Relaxed surfaces of Cu2GaAlTe4 (I-4)

Miller indices refer to the conventional cell with roughly a = 6.1 Å, c = 12.1 Å. A slab's termination, or an adsorbate's site, needn't be the most stable one. Unless it was free, the lattice is the bulk crystal's, which may come from another functional.

A (100) slab (3 Al, 6 Cu, 3 Ga and 12 Te atoms), relaxed in r2SCAN+rVV10:
24
Lattice="6.0093 0 0 0 11.9497 0 0 0 23.4005" pbc="T T F"
Te 4.653 4.641 6.827
Te 1.314 1.443 6.98
Al 5.906 3.156 8.386
Cu 3.346 5.294 8.783
Ga 2.684 0.654 8.881
Cu 5.98 8.955 9.51
Te 4.359 7.286 10.104
Te 4.623 1.587 10.23
Te 1.508 4.37 10.167
Te 1.605 10.564 10.21
Cu 3.005 2.943 11.7
Ga 0 5.877 11.7
Al 3.005 8.898 11.7
Cu 0 11.933 11.7
Te 1.386 1.587 13.171
Te 4.502 4.37 13.234
Te 4.404 10.564 13.191
Te 1.65 7.286 13.297
Cu 0.029 8.955 13.891
Ga 3.325 0.654 14.52
Cu 2.664 5.294 14.617
Al 0.103 3.156 15.014
Te 4.695 1.443 16.421
Te 1.357 4.641 16.574

A (100) slab with H added as an adsorbate (3 Al, 6 Cu, 3 Ga, 1 H and 12 Te atoms, net moment 1 μB), relaxed in r2SCAN+rVV10 with the first 14 atoms held:
25
Lattice="6.0093 0 0 0 11.9497 0 0 0 23.4005" pbc="T T F"
Te 4.653 4.641 5.577
Te 1.314 1.443 5.73
Al 5.906 3.156 7.136
Cu 3.346 5.294 7.533
Ga 2.684 0.654 7.631
Cu 5.98 8.955 8.26
Te 1.508 4.37 8.917
Te 4.359 7.286 8.854
Te 4.623 1.587 8.98
Te 1.605 10.564 8.96
Cu 3.005 2.943 10.45
Ga 0 5.877 10.45
Al 3.005 8.898 10.45
Cu 0 11.933 10.45
Te 1.4 1.538 11.821
Te 4.54 10.447 11.931
Te 4.426 4.426 11.991
Te 1.464 7.496 12.068
Cu 0.827 9.866 12.853
Cu 2.455 5.421 13.204
Ga 2.814 11.9 13.327
Al 5.865 2.806 13.584
H 1.746 10.73 13.913
Te 4.213 1.341 15.015
Te 1.467 4.175 15.07

A (100) slab with H added as an adsorbate (3 Al, 6 Cu, 3 Ga, 1 H and 12 Te atoms, net moment 1 μB), relaxed in r2SCAN+rVV10 with the first 14 atoms held:
25
Lattice="6.0093 0 0 0 11.9497 0 0 0 23.4005" pbc="T T F"
Te 4.653 4.641 5.577
Te 1.314 1.443 5.73
Al 5.906 3.156 7.136
Cu 3.346 5.294 7.533
Ga 2.684 0.654 7.631
Cu 5.98 8.955 8.26
Te 1.508 4.37 8.917
Te 4.359 7.286 8.854
Te 4.623 1.587 8.98
Te 1.605 10.564 8.96
Cu 3.005 2.943 10.45
Ga 0 5.877 10.45
Al 3.005 8.898 10.45
Cu 0 11.933 10.45
Te 1.428 1.529 11.879
Te 4.461 4.453 11.946
Te 1.4 7.454 12.016
Te 4.628 10.327 12.019
Ga 3.513 0.531 13.004
Cu 5.062 7.865 13.046
Cu 3.212 6.156 13.423
Al 0.199 3.229 13.578
H 4.109 7.291 14.183
Te 4.572 1.716 14.982
Te 1.864 4.618 14.961

A (100) slab with H added as an adsorbate (3 Al, 6 Cu, 3 Ga, 1 H and 12 Te atoms, net moment 0.7 μB), relaxed in r2SCAN+rVV10 with the first 14 atoms held:
25
Lattice="6.0093 0 0 0 11.9497 0 0 0 23.4005" pbc="T T F"
Te 4.653 4.641 5.577
Te 1.314 1.443 5.73
Al 5.906 3.156 7.136
Cu 3.346 5.294 7.533
Ga 2.684 0.654 7.631
Cu 5.98 8.955 8.26
Te 1.508 4.37 8.917
Te 4.359 7.286 8.854
Te 4.623 1.587 8.98
Te 1.605 10.564 8.96
Cu 3.005 2.943 10.45
Ga 0 5.877 10.45
Al 3.005 8.898 10.45
Cu 0 11.933 10.45
Te 1.438 1.502 11.837
Te 4.555 10.432 11.886
Te 4.401 4.428 11.985
Te 1.401 7.557 12.055
Cu 0.906 10.065 12.821
Cu 2.416 5.482 13.088
Al 5.771 2.684 13.489
Ga 2.645 11.586 13.459
Te 4.257 1.15 14.942
Te 1.26 4.297 14.984
H 2.429 3.063 15.124

A (100) slab (3 Al, 6 Cu, 3 Ga and 12 Te atoms), relaxed in r2SCAN+rVV10 with the first 14 atoms held:
24
Lattice="6.0093 0 0 0 11.9497 0 0 0 23.4005" pbc="T T F"
Te 4.653 4.641 5.577
Te 1.314 1.443 5.73
Al 5.906 3.156 7.136
Cu 3.346 5.294 7.533
Ga 2.684 0.654 7.631
Cu 5.98 8.955 8.26
Te 1.508 4.37 8.917
Te 4.359 7.286 8.854
Te 4.623 1.587 8.98
Te 1.605 10.564 8.96
Cu 3.005 2.943 10.45
Ga 0 5.877 10.45
Al 3.005 8.898 10.45
Cu 0 11.933 10.45
Te 1.412 1.494 11.812
Te 4.461 4.447 11.979
Te 4.442 10.534 11.95
Te 1.459 7.43 12.094
Cu 0.564 9.657 12.934
Cu 2.486 5.381 13.19
Ga 2.182 11.386 13.397
Al 5.879 2.786 13.461
Te 3.836 1.703 14.884
Te 1.863 3.804 15.008

A (100) slab (3 Al, 6 Cu, 3 Ga and 12 Te atoms), relaxed in HSE06+D4 with the first 14 atoms held:
24
Lattice="6.0093 0 0 0 11.9497 0 0 0 23.4005" pbc="T T F"
Te 4.653 4.641 5.577
Te 1.314 1.443 5.73
Al 5.906 3.156 7.136
Cu 3.346 5.294 7.533
Ga 2.684 0.654 7.631
Cu 5.98 8.955 8.26
Te 1.508 4.37 8.917
Te 4.359 7.286 8.854
Te 4.623 1.587 8.98
Te 1.605 10.564 8.96
Cu 3.005 2.943 10.45
Ga 0 5.877 10.45
Al 3.005 8.898 10.45
Cu 0 11.933 10.45
Te 1.413 1.491 11.816
Te 4.401 10.539 11.939
Te 4.497 4.447 11.978
Te 1.455 7.433 12.051
Cu 0.499 9.625 12.965
Cu 2.511 5.403 13.172
Al 5.894 2.788 13.427
Ga 2.152 11.375 13.392
Te 3.831 1.731 14.836
Te 1.884 3.762 14.989

A (100) slab with H added as an adsorbate (3 Al, 6 Cu, 3 Ga, 1 H and 12 Te atoms, net moment 1 μB), relaxed in HSE06+D4 with the first 14 atoms held:
25
Lattice="6.0093 0 0 0 11.9497 0 0 0 23.4005" pbc="T T F"
Te 4.653 4.641 5.577
Te 1.314 1.443 5.73
Al 5.906 3.156 7.136
Cu 3.346 5.294 7.533
Ga 2.684 0.654 7.631
Cu 5.98 8.955 8.26
Te 1.508 4.37 8.917
Te 4.359 7.286 8.854
Te 4.623 1.587 8.98
Te 1.605 10.564 8.96
Cu 3.005 2.943 10.45
Ga 0 5.877 10.45
Al 3.005 8.898 10.45
Cu 0 11.933 10.45
Te 1.387 1.537 11.809
Te 4.507 10.454 11.936
Te 4.468 4.436 11.988
Te 1.457 7.496 12.041
Cu 0.786 9.86 12.911
Cu 2.487 5.435 13.193
Ga 2.791 11.913 13.301
Al 5.881 2.812 13.532
H 1.743 10.768 13.946
Te 4.109 1.482 14.961
Te 1.582 4.036 15.046
